Relaxed structures: F-43m AlSb(100) on I4/mcm SrS2(112)

8 cells of AlSb(100) on 3 of SrS2(112), with [011] along [1-10]; the film is strained by −0.9% and −1.0% in the plane and +1.0% along its normal. The learned potential PET-MAD placed the film on the substrate, for up to three pairs of terminations. DFT then relaxed up to 6 Å on each side of the interface, with the rest of the substrate held and the rest of the film rigid, and the same atoms of each slab alone.

The interface (64 Al, 84 S, 64 Sb and 42 Sr atoms), relaxed in r2SCAN+rVV10:
254
Lattice="0 8.6307 0 -17.285 0 0 0 0 57.6" pbc="T T F"
S -12.641 6.473 7.247
S -6.879 6.473 7.247
S -1.118 6.473 7.247
S -13.584 1.102 7.97
S -7.822 1.102 7.97
S -2.06 1.102 7.97
S -13.579 3.219 7.97
S -7.817 3.219 7.97
S -2.055 3.219 7.97
Sr -16.5 4.351 8.064
Sr -10.738 4.351 8.064
Sr -4.976 4.351 8.064
Sr -16.504 8.599 8.065
Sr -10.742 8.599 8.065
Sr -4.98 8.599 8.065
S -14.245 6.478 8.612
S -8.483 6.478 8.612
S -2.721 6.478 8.612
S -16.026 2.158 10.143
S -10.265 2.158 10.143
S -4.503 2.158 10.143
Sr -13.9 0.006 10.827
Sr -8.138 0.006 10.827
Sr -2.377 0.006 10.827
Sr -13.903 4.313 10.826
Sr -8.141 4.313 10.826
Sr -2.379 4.313 10.826
S -16.768 7.526 10.85
S -11.007 7.526 10.85
S -5.245 7.526 10.85
S -16.773 5.419 10.85
S -11.011 5.419 10.85
S -5.25 5.419 10.85
S -11.835 2.159 11.556
S -6.074 2.159 11.556
S -0.312 2.159 11.556
S -13.476 6.473 13.004
S -7.715 6.473 13.004
S -1.953 6.473 13.004
Sr -17.145 0 13.701
Sr -11.383 0 13.701
Sr -5.621 0 13.701
S -14.264 1.106 13.701
S -8.502 1.106 13.701
S -2.74 1.106 13.701
S -14.264 3.209 13.701
S -8.502 3.209 13.701
S -2.74 3.209 13.701
Sr -17.145 4.315 13.701
Sr -11.383 4.315 13.701
Sr -5.621 4.315 13.701
S -15.051 6.473 14.397
S -9.29 6.473 14.397
S -3.528 6.473 14.397
S -16.709 2.158 15.863
S -10.947 2.158 15.863
S -5.185 2.158 15.863
Sr -14.615 0 16.56
Sr -8.854 0 16.56
Sr -3.092 0 16.56
Sr -14.615 4.315 16.56
Sr -8.854 4.315 16.56
Sr -3.092 4.315 16.56
S -11.734 5.422 16.56
S -5.973 5.422 16.56
S -0.211 5.422 16.56
S -11.734 7.524 16.56
S -5.973 7.524 16.56
S -0.211 7.524 16.56
S -12.522 2.158 17.257
S -6.76 2.158 17.257
S -0.998 2.158 17.257
S -14.179 6.473 18.723
S -8.417 6.473 18.723
S -2.656 6.473 18.723
Sr -12.086 0 19.419
Sr -6.324 0 19.419
Sr -0.562 0 19.419
S -14.966 1.106 19.419
S -9.205 1.106 19.419
S -3.443 1.106 19.419
S -14.966 3.209 19.419
S -9.205 3.209 19.419
S -3.443 3.209 19.419
Sr -12.086 4.315 19.419
Sr -6.324 4.315 19.419
Sr -0.562 4.315 19.419
S -15.754 6.473 20.116
S -9.992 6.473 20.116
S -4.231 6.473 20.116
S -5.894 2.128 21.624
S -0.179 2.121 21.568
S -11.63 2.17 21.612
Sr -3.782 4.304 22.232
Sr -9.557 4.35 22.228
S -6.631 5.474 22.229
Sr -15.3 0.021 22.268
Sr -9.582 0.035 22.258
Sr -15.275 4.292 22.264
S -0.925 5.383 22.298
S -0.922 7.497 22.287
S -12.453 7.577 22.348
S -6.619 7.588 22.26
Sr -3.785 8.589 22.271
S -12.444 5.459 22.359
S -1.747 2.118 22.985
S -7.485 2.231 23.027
S -13.165 2.214 23.071
S -9.077 6.553 24.213
S -3.416 6.459 24.502
S -14.927 6.391 24.551
S -15.746 3.15 24.884
S -15.783 1.055 24.973
S -9.816 3.392 25.038
S -4.183 3.418 25.038
Sr -1.265 4.204 25.136
Sr -7.024 4.462 25.051
Sr -1.207 8.576 25.121
Sr -7.157 0.096 25.177
Sr -12.615 4.425 25.312
Sr -12.923 8.613 25.286
S -10.063 1.343 25.517
S -4.084 1.396 25.604
S -16.646 6.365 25.769
S -10.553 6.779 25.756
S -5.066 6.751 25.831
Al -3.102 1.584 27.729
Al -10.727 1.529 27.79
Al -5.733 5.972 27.945
Al -15.54 6.121 27.856
Sb -6.622 3.514 28.321
Sb -15.225 3.59 28.387
Sb -11.067 4.021 28.427
Sb -2.341 4.018 28.365
Sb -2.335 7.8 28.365
Sb -6.748 8.338 28.47
Sb -15.227 8.592 28.503
Sb -11.234 7.75 28.561
Al -8.826 3.799 29.937
Al -4.5 3.772 29.98
Al -0.142 3.802 29.98
Al -8.947 8.049 30.021
Al -4.504 8.126 29.995
Al -0.175 8.155 29.998
Al -13.171 3.814 30.087
Al -13.26 8.168 30.229
Sb -8.855 1.636 31.546
Sb -4.513 1.641 31.589
Sb -0.211 1.664 31.584
Sb -8.844 5.908 31.585
Sb -4.533 5.948 31.566
Sb -0.204 5.971 31.564
Sb -13.164 1.71 31.686
Sb -13.18 5.951 31.657
Al -15.331 1.641 33.15
Al -11.009 1.641 33.15
Al -6.688 1.641 33.15
Al -2.367 1.641 33.15
Al -15.331 5.957 33.15
Al -11.009 5.957 33.15
Al -6.688 5.957 33.15
Al -2.367 5.957 33.15
Sb -15.331 3.799 34.707
Sb -11.009 3.799 34.707
Sb -6.688 3.799 34.707
Sb -2.367 3.799 34.707
Sb -15.331 8.115 34.707
Sb -11.009 8.115 34.707
Sb -6.688 8.115 34.707
Sb -2.367 8.115 34.707
Al -13.17 3.799 36.264
Al -8.849 3.799 36.264
Al -4.528 3.799 36.264
Al -0.206 3.799 36.264
Al -13.17 8.115 36.264
Al -8.849 8.115 36.264
Al -4.528 8.115 36.264
Al -0.206 8.115 36.264
Sb -13.17 1.641 37.822
Sb -8.849 1.641 37.822
Sb -4.528 1.641 37.822
Sb -0.206 1.641 37.822
Sb -13.17 5.957 37.822
Sb -8.849 5.957 37.822
Sb -4.528 5.957 37.822
Sb -0.206 5.957 37.822
Al -15.331 1.641 39.379
Al -11.009 1.641 39.379
Al -6.688 1.641 39.379
Al -2.367 1.641 39.379
Al -15.331 5.957 39.379
Al -11.009 5.957 39.379
Al -6.688 5.957 39.379
Al -2.367 5.957 39.379
Sb -15.331 3.799 40.936
Sb -11.009 3.799 40.936
Sb -6.688 3.799 40.936
Sb -2.367 3.799 40.936
Sb -15.331 8.115 40.936
Sb -11.009 8.115 40.936
Sb -6.688 8.115 40.936
Sb -2.367 8.115 40.936
Al -13.17 3.799 42.493
Al -8.849 3.799 42.493
Al -4.528 3.799 42.493
Al -0.206 3.799 42.493
Al -13.17 8.115 42.493
Al -8.849 8.115 42.493
Al -4.528 8.115 42.493
Al -0.206 8.115 42.493
Sb -13.17 1.641 44.051
Sb -8.849 1.641 44.051
Sb -4.528 1.641 44.051
Sb -0.206 1.641 44.051
Sb -13.17 5.957 44.051
Sb -8.849 5.957 44.051
Sb -4.528 5.957 44.051
Sb -0.206 5.957 44.051
Al -15.331 1.641 45.608
Al -11.009 1.641 45.608
Al -6.688 1.641 45.608
Al -2.367 1.641 45.608
Al -15.331 5.957 45.608
Al -11.009 5.957 45.608
Al -6.688 5.957 45.608
Al -2.367 5.957 45.608
Sb -15.324 3.763 47.168
Sb -11.005 3.837 47.16
Sb -6.681 3.763 47.168
Sb -2.362 3.837 47.16
Sb -11.002 8.078 47.168
Sb -2.36 8.078 47.168
Sb -15.326 8.152 47.16
Sb -6.684 8.152 47.16
Al -13.156 3.812 48.775
Al -8.851 3.816 48.774
Al -4.514 3.812 48.775
Al -0.208 3.816 48.774
Al -13.172 8.131 48.774
Al -8.835 8.127 48.775
Al -4.529 8.131 48.774
Al -0.193 8.127 48.775
Al -15.33 1.694 49.597
Al -6.688 1.694 49.597
Al -11.009 6.009 49.597
Al -2.366 6.009 49.597
Sb -12.888 1.655 50.376
Sb -9.127 1.654 50.375
Sb -4.246 1.655 50.376
Sb -0.484 1.654 50.375
Sb -17.21 5.97 50.376
Sb -13.448 5.97 50.375
Sb -8.567 5.97 50.376
Sb -4.806 5.97 50.375

The strained slab of F-43m AlSb(100) alone (64 Al and 64 Sb atoms), relaxed in r2SCAN+rVV10:
128
Lattice="0 8.6307 0 -17.285 0 0 0 0 35.84" pbc="T T F"
Sb -15.349 3.46 6.89
Sb -6.706 3.46 6.889
Sb -11.027 4.185 6.89
Sb -2.386 4.184 6.89
Sb -11.027 7.775 6.89
Sb -2.386 7.775 6.89
Sb -15.349 8.5 6.89
Sb -6.707 8.5 6.889
Al -11.028 1.665 7.112
Al -2.386 1.665 7.113
Al -15.35 5.98 7.112
Al -6.707 5.98 7.112
Al -13.188 3.823 8.543
Al -8.866 3.822 8.543
Al -4.547 3.822 8.543
Al -0.225 3.822 8.543
Al -13.188 8.138 8.543
Al -8.866 8.138 8.543
Al -4.547 8.138 8.543
Al -0.225 8.138 8.543
Sb -13.178 1.665 10.137
Sb -8.878 1.665 10.137
Sb -4.535 1.665 10.137
Sb -0.235 1.665 10.137
Sb -13.199 5.98 10.137
Sb -8.856 5.98 10.137
Sb -4.557 5.98 10.137
Sb -0.214 5.98 10.137
Al -15.349 1.664 11.691
Al -11.028 1.664 11.691
Al -6.707 1.664 11.691
Al -2.385 1.664 11.691
Al -15.349 5.979 11.691
Al -11.028 5.979 11.691
Al -6.707 5.979 11.691
Al -2.385 5.979 11.691
Sb -15.349 3.821 13.248
Sb -11.028 3.821 13.248
Sb -6.707 3.821 13.248
Sb -2.385 3.821 13.248
Sb -15.349 8.137 13.248
Sb -11.028 8.137 13.248
Sb -6.707 8.137 13.248
Sb -2.385 8.137 13.248
Al -13.188 3.821 14.805
Al -8.867 3.821 14.805
Al -4.546 3.821 14.805
Al -0.225 3.821 14.805
Al -13.188 8.137 14.805
Al -8.867 8.137 14.805
Al -4.546 8.137 14.805
Al -0.225 8.137 14.805
Sb -13.188 1.664 16.363
Sb -8.867 1.664 16.363
Sb -4.546 1.664 16.363
Sb -0.225 1.664 16.363
Sb -13.188 5.979 16.363
Sb -8.867 5.979 16.363
Sb -4.546 5.979 16.363
Sb -0.225 5.979 16.363
Al -15.349 1.664 17.92
Al -11.028 1.664 17.92
Al -6.707 1.664 17.92
Al -2.385 1.664 17.92
Al -15.349 5.979 17.92
Al -11.028 5.979 17.92
Al -6.707 5.979 17.92
Al -2.385 5.979 17.92
Sb -15.349 3.821 19.477
Sb -11.028 3.821 19.477
Sb -6.707 3.821 19.477
Sb -2.385 3.821 19.477
Sb -15.349 8.137 19.477
Sb -11.028 8.137 19.477
Sb -6.707 8.137 19.477
Sb -2.385 8.137 19.477
Al -13.188 3.821 21.035
Al -8.867 3.821 21.035
Al -4.546 3.821 21.035
Al -0.225 3.821 21.035
Al -13.188 8.137 21.035
Al -8.867 8.137 21.035
Al -4.546 8.137 21.035
Al -0.225 8.137 21.035
Sb -13.188 1.664 22.592
Sb -8.867 1.664 22.592
Sb -4.546 1.664 22.592
Sb -0.225 1.664 22.592
Sb -13.188 5.979 22.592
Sb -8.867 5.979 22.592
Sb -4.546 5.979 22.592
Sb -0.225 5.979 22.592
Al -15.349 1.664 24.149
Al -11.028 1.664 24.149
Al -6.707 1.664 24.149
Al -2.385 1.664 24.149
Al -15.349 5.979 24.149
Al -11.028 5.979 24.149
Al -6.707 5.979 24.149
Al -2.385 5.979 24.149
Sb -15.342 3.785 25.709
Sb -6.699 3.785 25.709
Sb -11.023 3.859 25.701
Sb -2.381 3.859 25.701
Sb -11.021 8.101 25.709
Sb -2.378 8.101 25.709
Sb -15.344 8.175 25.701
Sb -6.702 8.175 25.701
Al -13.175 3.834 27.316
Al -8.869 3.838 27.315
Al -4.532 3.834 27.316
Al -0.226 3.838 27.315
Al -8.854 8.149 27.316
Al -0.211 8.149 27.316
Al -13.19 8.153 27.315
Al -4.548 8.153 27.315
Al -15.349 1.716 28.138
Al -6.706 1.716 28.138
Al -11.027 6.031 28.138
Al -2.385 6.031 28.138
Sb -12.907 1.677 28.917
Sb -9.145 1.677 28.916
Sb -4.264 1.677 28.917
Sb -0.503 1.677 28.916
Sb -17.228 5.993 28.917
Sb -13.466 5.992 28.916
Sb -8.585 5.993 28.917
Sb -4.824 5.992 28.916

The interface (64 Al, 84 S, 64 Sb and 42 Sr atoms), relaxed in r2SCAN+rVV10:
254
Lattice="0 8.6307 0 -17.285 0 0 0 0 60.48" pbc="T T F"
S -12.641 6.473 7.209
S -6.879 6.473 7.209
S -1.118 6.473 7.209
S -13.584 1.102 7.933
S -7.822 1.102 7.933
S -2.06 1.102 7.933
S -13.579 3.219 7.932
S -7.817 3.219 7.932
S -2.055 3.219 7.932
Sr -16.5 4.351 8.026
Sr -10.738 4.351 8.026
Sr -4.976 4.351 8.026
Sr -16.504 8.599 8.028
Sr -10.742 8.599 8.028
Sr -4.98 8.599 8.028
S -14.245 6.478 8.574
S -8.483 6.478 8.574
S -2.721 6.478 8.574
S -16.026 2.158 10.105
S -10.265 2.158 10.105
S -4.503 2.158 10.105
Sr -13.9 0.006 10.789
Sr -8.138 0.006 10.789
Sr -2.377 0.006 10.789
Sr -13.903 4.313 10.788
Sr -8.141 4.313 10.788
Sr -2.379 4.313 10.788
S -16.773 5.419 10.812
S -11.011 5.419 10.812
S -5.25 5.419 10.812
S -16.768 7.526 10.812
S -11.007 7.526 10.812
S -5.245 7.526 10.812
S -11.835 2.159 11.518
S -6.074 2.159 11.518
S -0.312 2.159 11.518
S -13.476 6.473 12.966
S -7.715 6.473 12.966
S -1.953 6.473 12.966
Sr -17.145 0 13.663
Sr -11.383 0 13.663
Sr -5.621 0 13.663
S -14.264 1.106 13.663
S -8.502 1.106 13.663
S -2.74 1.106 13.663
S -14.264 3.209 13.663
S -8.502 3.209 13.663
S -2.74 3.209 13.663
Sr -17.145 4.315 13.663
Sr -11.383 4.315 13.663
Sr -5.621 4.315 13.663
S -15.051 6.473 14.359
S -9.29 6.473 14.359
S -3.528 6.473 14.359
S -16.709 2.158 15.826
S -10.947 2.158 15.826
S -5.185 2.158 15.826
Sr -14.615 0 16.522
Sr -8.854 0 16.522
Sr -3.092 0 16.522
Sr -14.615 4.315 16.522
Sr -8.854 4.315 16.522
Sr -3.092 4.315 16.522
S -11.734 5.422 16.522
S -5.973 5.422 16.522
S -0.211 5.422 16.522
S -11.734 7.524 16.522
S -5.973 7.524 16.522
S -0.211 7.524 16.522
S -12.522 2.158 17.219
S -6.76 2.158 17.219
S -0.998 2.158 17.219
S -14.179 6.473 18.685
S -8.417 6.473 18.685
S -2.656 6.473 18.685
Sr -12.086 0 19.382
Sr -6.324 0 19.382
Sr -0.562 0 19.382
S -14.966 1.106 19.382
S -9.205 1.106 19.382
S -3.443 1.106 19.382
S -14.966 3.209 19.382
S -9.205 3.209 19.382
S -3.443 3.209 19.382
Sr -12.086 4.315 19.382
Sr -6.324 4.315 19.382
Sr -0.562 4.315 19.382
S -15.754 6.473 20.078
S -9.992 6.473 20.078
S -4.231 6.473 20.078
S -5.889 2.162 21.544
S -0.099 2.158 21.493
S -11.634 2.155 21.558
Sr -3.783 0.018 22.237
Sr -15.311 4.319 22.211
Sr -3.786 4.31 22.238
S -0.925 5.421 22.235
S -0.922 7.533 22.229
Sr -15.31 8.622 22.212
Sr -9.535 0.008 22.25
Sr -9.553 4.283 22.296
S -12.406 5.41 22.301
S -6.698 5.415 22.263
S -12.404 7.527 22.281
S -6.687 7.529 22.265
S -1.663 2.171 22.91
S -13.214 2.153 22.957
S -7.431 2.153 22.987
S -14.833 6.464 24.436
S -3.487 6.483 24.436
S -9.083 6.475 24.474
S -15.768 1.105 24.924
S -15.782 3.212 24.914
S -4.042 1.112 25.009
S -4.038 3.224 25.007
Sr -1.208 8.59 25.038
Sr -12.862 0.03 25.107
Sr -6.859 0.022 25.12
S -9.936 1.089 25.053
Sr -12.885 4.243 25.141
Sr -6.876 4.303 25.128
Sr -1.212 4.398 25.055
S -9.952 3.193 25.19
S -10.721 6.424 25.794
S -16.409 6.489 25.857
S -5.027 6.477 25.877
Sb -14.13 2.156 27.716
Sb -6.078 2.18 27.709
Sb -1.728 6.542 27.701
Sb -10.173 7.82 27.789
Al -17.226 6.645 29.532
Al -15.808 2.332 29.631
Al -4.429 2.338 29.638
Al -3.297 6.66 29.671
Al -7.547 2.28 29.784
Al -8.858 6.63 29.847
Al -12.76 2.321 29.855
Al -11.512 6.726 29.863
Sb -16.635 0.184 31.007
Sb -16.606 4.497 31.011
Sb -3.707 0.223 31.094
Sb -12.276 4.541 31.144
Sb -8.047 4.472 31.13
Sb -3.729 4.47 31.091
Sb -8.048 0.134 31.188
Sb -12.296 0.177 31.264
Al -1.501 0.222 32.645
Al -1.501 4.487 32.634
Al -14.534 0.183 32.684
Al -5.847 0.189 32.689
Al -14.491 4.536 32.659
Al -10.162 4.507 32.72
Al -5.863 4.526 32.682
Al -10.152 0.212 32.761
Sb -14.49 2.357 34.241
Sb -10.169 2.357 34.241
Sb -5.847 2.357 34.241
Sb -1.526 2.357 34.241
Sb -14.49 6.673 34.241
Sb -10.169 6.673 34.241
Sb -5.847 6.673 34.241
Sb -1.526 6.673 34.241
Al -16.651 2.357 35.798
Al -12.329 2.357 35.798
Al -8.008 2.357 35.798
Al -3.687 2.357 35.798
Al -16.651 6.673 35.798
Al -12.329 6.673 35.798
Al -8.008 6.673 35.798
Al -3.687 6.673 35.798
Sb -16.651 0.2 37.356
Sb -12.329 0.2 37.356
Sb -8.008 0.2 37.356
Sb -3.687 0.2 37.356
Sb -16.651 4.515 37.356
Sb -12.329 4.515 37.356
Sb -8.008 4.515 37.356
Sb -3.687 4.515 37.356
Al -14.49 0.2 38.913
Al -10.169 0.2 38.913
Al -5.847 0.2 38.913
Al -1.526 0.2 38.913
Al -14.49 4.515 38.913
Al -10.169 4.515 38.913
Al -5.847 4.515 38.913
Al -1.526 4.515 38.913
Sb -14.49 2.357 40.47
Sb -10.169 2.357 40.47
Sb -5.847 2.357 40.47
Sb -1.526 2.357 40.47
Sb -14.49 6.673 40.47
Sb -10.169 6.673 40.47
Sb -5.847 6.673 40.47
Sb -1.526 6.673 40.47
Al -16.651 2.357 42.028
Al -12.329 2.357 42.028
Al -8.008 2.357 42.028
Al -3.687 2.357 42.028
Al -16.651 6.673 42.028
Al -12.329 6.673 42.028
Al -8.008 6.673 42.028
Al -3.687 6.673 42.028
Sb -16.651 0.2 43.585
Sb -12.329 0.2 43.585
Sb -8.008 0.2 43.585
Sb -3.687 0.2 43.585
Sb -16.651 4.515 43.585
Sb -12.329 4.515 43.585
Sb -8.008 4.515 43.585
Sb -3.687 4.515 43.585
Al -14.49 0.2 45.142
Al -10.169 0.2 45.142
Al -5.847 0.2 45.142
Al -1.526 0.2 45.142
Al -14.49 4.515 45.142
Al -10.169 4.515 45.142
Al -5.847 4.515 45.142
Al -1.526 4.515 45.142
Sb -14.49 2.357 46.7
Sb -10.169 2.357 46.7
Sb -5.847 2.357 46.7
Sb -1.526 2.357 46.7
Sb -14.49 6.673 46.7
Sb -10.169 6.673 46.7
Sb -5.847 6.673 46.7
Sb -1.526 6.673 46.7
Al -16.631 2.363 48.242
Al -7.988 2.363 48.242
Al -12.309 6.678 48.242
Al -3.667 6.678 48.242
Al -12.351 2.368 48.254
Al -3.709 2.368 48.254
Al -16.672 6.683 48.254
Al -8.03 6.683 48.254
Sb -16.64 0.212 49.818
Sb -12.321 0.202 49.813
Sb -7.997 0.212 49.818
Sb -3.679 0.202 49.813
Sb -16.643 4.517 49.813
Sb -12.319 4.528 49.818
Sb -8 4.517 49.813
Sb -3.676 4.528 49.818
Al -10.161 0.813 51.235
Al -1.519 0.813 51.235
Al -10.159 3.911 51.241
Al -1.516 3.911 51.241
Al -14.482 5.128 51.235
Al -5.84 5.128 51.235
Al -14.48 8.226 51.241
Al -5.837 8.226 51.241
Sb -10.268 2.359 53.252
Sb -1.626 2.359 53.252
Sb -14.589 6.675 53.252
Sb -5.947 6.675 53.252

The strained slab of F-43m AlSb(100) alone (64 Al and 64 Sb atoms), relaxed in r2SCAN+rVV10:
128
Lattice="0 8.6307 0 -17.285 0 0 0 0 40.32" pbc="T T F"
Sb -14.477 2.137 7.371
Sb -5.837 2.137 7.371
Sb -10.159 6.454 7.371
Sb -1.515 6.451 7.372
Al -16.016 2.366 9.361
Al -12.941 2.366 9.363
Al -7.376 2.366 9.361
Al -4.301 2.366 9.364
Al -17.263 6.682 9.363
Al -11.697 6.681 9.361
Al -8.622 6.681 9.363
Al -3.054 6.682 9.362
Sb -16.657 0.211 10.802
Sb -12.298 0.21 10.802
Sb -8.014 0.21 10.802
Sb -3.655 0.211 10.802
Sb -16.619 4.526 10.802
Sb -12.335 4.526 10.802
Sb -7.977 4.526 10.802
Sb -3.693 4.526 10.802
Al -14.477 0.17 12.365
Al -10.156 0.202 12.389
Al -5.835 0.17 12.365
Al -1.513 0.202 12.389
Al -14.477 4.518 12.389
Al -10.156 4.485 12.365
Al -5.835 4.518 12.389
Al -1.513 4.485 12.364
Sb -14.476 2.344 13.933
Sb -10.155 2.344 13.933
Sb -5.833 2.344 13.933
Sb -1.512 2.344 13.933
Sb -14.476 6.66 13.933
Sb -10.155 6.66 13.933
Sb -5.833 6.66 13.933
Sb -1.512 6.66 13.933
Al -16.637 2.344 15.491
Al -12.315 2.344 15.491
Al -7.994 2.344 15.491
Al -3.673 2.344 15.491
Al -16.637 6.66 15.491
Al -12.315 6.66 15.491
Al -7.994 6.66 15.491
Al -3.673 6.66 15.491
Sb -16.637 0.187 17.048
Sb -12.315 0.187 17.048
Sb -7.994 0.187 17.048
Sb -3.673 0.187 17.048
Sb -16.637 4.502 17.048
Sb -12.315 4.502 17.048
Sb -7.994 4.502 17.048
Sb -3.673 4.502 17.048
Al -14.476 0.187 18.605
Al -10.155 0.187 18.605
Al -5.833 0.187 18.605
Al -1.512 0.187 18.605
Al -14.476 4.502 18.605
Al -10.155 4.502 18.605
Al -5.833 4.502 18.605
Al -1.512 4.502 18.605
Sb -14.476 2.344 20.163
Sb -10.155 2.344 20.163
Sb -5.833 2.344 20.163
Sb -1.512 2.344 20.163
Sb -14.476 6.66 20.163
Sb -10.155 6.66 20.163
Sb -5.833 6.66 20.163
Sb -1.512 6.66 20.163
Al -16.637 2.344 21.72
Al -12.315 2.344 21.72
Al -7.994 2.344 21.72
Al -3.673 2.344 21.72
Al -16.637 6.66 21.72
Al -12.315 6.66 21.72
Al -7.994 6.66 21.72
Al -3.673 6.66 21.72
Sb -16.637 0.187 23.277
Sb -12.315 0.187 23.277
Sb -7.994 0.187 23.277
Sb -3.673 0.187 23.277
Sb -16.637 4.502 23.277
Sb -12.315 4.502 23.277
Sb -7.994 4.502 23.277
Sb -3.673 4.502 23.277
Al -14.476 0.187 24.834
Al -10.155 0.187 24.834
Al -5.833 0.187 24.834
Al -1.512 0.187 24.834
Al -14.476 4.502 24.834
Al -10.155 4.502 24.834
Al -5.833 4.502 24.834
Al -1.512 4.502 24.834
Sb -14.476 2.344 26.392
Sb -10.155 2.344 26.392
Sb -5.833 2.344 26.392
Sb -1.512 2.344 26.392
Sb -14.476 6.66 26.392
Sb -10.155 6.66 26.392
Sb -5.833 6.66 26.392
Sb -1.512 6.66 26.392
Al -16.617 2.35 27.934
Al -7.974 2.35 27.934
Al -12.337 2.355 27.946
Al -3.695 2.355 27.946
Al -16.658 6.67 27.946
Al -12.295 6.665 27.934
Al -8.016 6.67 27.946
Al -3.653 6.665 27.934
Sb -16.626 0.199 29.51
Sb -12.307 0.189 29.505
Sb -7.983 0.199 29.51
Sb -3.665 0.189 29.505
Sb -16.628 4.504 29.505
Sb -12.305 4.515 29.51
Sb -7.986 4.504 29.505
Sb -3.662 4.515 29.51
Al -10.147 0.8 30.927
Al -1.505 0.8 30.927
Al -10.145 3.898 30.933
Al -1.502 3.898 30.933
Al -14.468 5.115 30.927
Al -5.826 5.115 30.927
Al -14.466 8.213 30.933
Al -5.823 8.213 30.933
Sb -10.254 2.346 32.945
Sb -1.611 2.346 32.945
Sb -14.575 6.662 32.945
Sb -5.933 6.662 32.945
